Relaxed surfaces of Se8Bi10PbYO (Cm)

Miller indices refer to the conventional cell with roughly a = 21.6 Å, b = 4.1 Å, c = 14.6 Å, beta = 107.7°. A slab's termination, or an adsorbate's site, needn't be the most stable one. Unless it was free, the lattice is the bulk crystal's, which may come from another functional.

A (001) slab (10 Bi, 1 O, 1 Pb, 8 Se and 1 Y atoms), relaxed in r2SCAN+rVV10 with the first 9 atoms held:
21
Lattice="4.11 0 0 -2.055 10.8146 0 0 0 26.9272" pbc="T T F"
Se 0 2.53 10.816
Se 0 9.628 11.037
Se 2.055 5.932 11.223
Pb 2.055 1.271 12.973
Bi 2.055 8.544 12.998
Bi 0 4.822 13.181
Se 0 7.248 14.577
Se 2.055 10.787 14.589
Se 2.055 3.677 14.76
Se 2.055 1.433 7.614
Se 2.055 8.199 7.638
O 0 4.875 8.612
Bi 0 0.225 9.1
Y 2.055 3.984 9.075
Bi 0 7.095 9.186
Bi 0 2.417 17.202
Bi 2.055 6.052 17.224
Bi 0 9.636 17.167
Bi 2.055 1.183 19.041
Bi 0 4.807 19.054
Bi 2.055 8.452 19.065

A (001) slab (10 Bi, 1 O, 1 Pb, 8 Se and 1 Y atoms), relaxed in r2SCAN+rVV10 with the first 13 atoms held:
21
Lattice="4.11 0 0 -2.055 10.8146 0 0 0 26.9272" pbc="T T F"
Bi 2.055 1.183 6.636
Bi 0 4.807 6.623
Bi 2.055 8.452 6.612
Bi 0 2.417 8.475
Bi 2.055 6.052 8.454
Bi 0 9.636 8.51
Se 2.055 3.677 10.917
Se 0 7.248 11.101
Se 2.055 10.787 11.089
Bi 0 4.822 12.496
Pb 2.055 1.271 12.704
Bi 2.055 8.544 12.679
Se 2.055 5.932 14.455
Se 0 9.616 14.569
Se 0 2.517 14.795
Bi 0 0.202 16.531
Bi 0 7.078 16.47
Y 2.055 3.961 16.563
O 0 4.855 17.04
Se 2.055 1.407 18.016
Se 2.055 8.214 18.011

A (001) slab with H added as an adsorbate (20 Bi, 1 H, 2 O, 2 Pb, 16 Se and 2 Y atoms), relaxed in r2SCAN+rVV10 with the first 26 atoms held:
43
Lattice="8.22 0 0 -2.055 10.8146 0 0 0 26.9272" pbc="T T F"
Bi 2.055 1.183 6.636
Bi 6.165 1.183 6.636
Bi 0 4.807 6.623
Bi 4.11 4.807 6.623
Bi 2.055 8.452 6.612
Bi 6.165 8.452 6.612
Bi 0 2.417 8.475
Bi 4.11 2.417 8.475
Bi 2.055 6.052 8.454
Bi 6.165 6.052 8.454
Bi 0 9.636 8.51
Bi 4.11 9.636 8.51
Se 2.055 3.677 10.917
Se 6.165 3.677 10.917
Se 0 7.248 11.101
Se 4.11 7.248 11.101
Se 2.055 10.787 11.089
Se 6.165 10.787 11.089
Bi 0 4.822 12.496
Bi 4.11 4.822 12.496
Pb 2.055 1.271 12.704
Pb 6.165 1.271 12.704
Bi 2.055 8.544 12.679
Bi 6.165 8.544 12.679
Se 2.055 5.932 14.455
Se 6.165 5.932 14.455
Se 4.109 9.608 14.666
Se -0.006 9.652 14.681
Se 4.113 2.473 14.809
Se -0.002 2.559 14.834
Bi -0.017 7.395 16.339
Bi 4.112 7.179 16.37
Y 2.194 3.889 16.506
Y 6.02 3.897 16.512
Bi 4.127 0.21 16.633
Bi -0.025 0.317 16.587
O 4.105 4.78 17.043
O -0.006 4.634 17.292
Se 2.042 8.316 17.982
Se 6.16 8.305 17.966
Se 2.066 1.443 18.094
Se 6.143 1.46 18.119
H -0.006 4.851 18.235

A (001) slab with OH added as an adsorbate (20 Bi, 1 H, 3 O, 2 Pb, 16 Se and 2 Y atoms), relaxed in r2SCAN+rVV10 with the first 26 atoms held:
44
Lattice="8.22 0 0 -2.055 10.8146 0 0 0 26.9272" pbc="T T F"
Bi 2.055 1.183 6.636
Bi 6.165 1.183 6.636
Bi 0 4.807 6.623
Bi 4.11 4.807 6.623
Bi 2.055 8.452 6.612
Bi 6.165 8.452 6.612
Bi 0 2.417 8.475
Bi 4.11 2.417 8.475
Bi 2.055 6.052 8.454
Bi 6.165 6.052 8.454
Bi 0 9.636 8.51
Bi 4.11 9.636 8.51
Se 2.055 3.677 10.917
Se 6.165 3.677 10.917
Se 0 7.248 11.101
Se 4.11 7.248 11.101
Se 2.055 10.787 11.089
Se 6.165 10.787 11.089
Bi 0 4.822 12.496
Bi 4.11 4.822 12.496
Pb 2.055 1.271 12.704
Pb 6.165 1.271 12.704
Bi 2.055 8.544 12.679
Bi 6.165 8.544 12.679
Se 2.055 5.932 14.455
Se 6.165 5.932 14.455
Se 4.101 2.567 14.539
Se -0.014 9.586 14.514
Se 4.107 9.581 14.524
Se 0.036 2.431 14.697
Y 6.249 3.82 16.43
Bi -0.089 7.029 16.438
Bi 4.072 0.134 16.492
Bi 8.191 0.096 16.526
Y 2.078 4.002 16.683
Bi 3.92 6.859 16.78
O 4.334 4.653 16.851
O -0.083 4.834 16.974
Se 6.161 1.312 17.968
Se 2.025 1.369 17.965
Se 6.129 8.144 18.029
Se 1.878 8.641 17.971
O 2.437 5.639 18.105
H 1.819 6.134 18.656

A (001) slab (20 Bi, 2 O, 2 Pb, 16 Se and 2 Y atoms), relaxed in r2SCAN+rVV10 with the first 26 atoms held:
42
Lattice="8.22 0 0 -2.055 10.8146 0 0 0 26.9272" pbc="T T F"
Bi 2.055 1.183 6.636
Bi 6.165 1.183 6.636
Bi 0 4.807 6.623
Bi 4.11 4.807 6.623
Bi 2.055 8.452 6.612
Bi 6.165 8.452 6.612
Bi 0 2.417 8.475
Bi 4.11 2.417 8.475
Bi 2.055 6.052 8.454
Bi 6.165 6.052 8.454
Bi 0 9.636 8.51
Bi 4.11 9.636 8.51
Se 2.055 3.677 10.917
Se 6.165 3.677 10.917
Se 0 7.248 11.101
Se 4.11 7.248 11.101
Se 2.055 10.787 11.089
Se 6.165 10.787 11.089
Bi 0 4.822 12.496
Bi 4.11 4.822 12.496
Pb 2.055 1.271 12.704
Pb 6.165 1.271 12.704
Bi 2.055 8.544 12.679
Bi 6.165 8.544 12.679
Se 2.055 5.932 14.455
Se 6.165 5.932 14.455
Se -0.003 9.613 14.57
Se 4.114 9.608 14.568
Se 0.003 2.521 14.788
Se 4.11 2.524 14.787
Bi -0.002 0.209 16.525
Bi 4.108 0.194 16.524
Bi 0.002 7.083 16.461
Bi 4.118 7.083 16.453
Y 2.062 3.968 16.565
Y 6.171 3.964 16.565
O 0.007 4.859 17.039
O 4.121 4.857 17.04
Se 2.058 1.401 18.011
Se 6.158 1.404 18.013
Se 2.058 8.235 17.99
Se 6.165 8.215 17.996
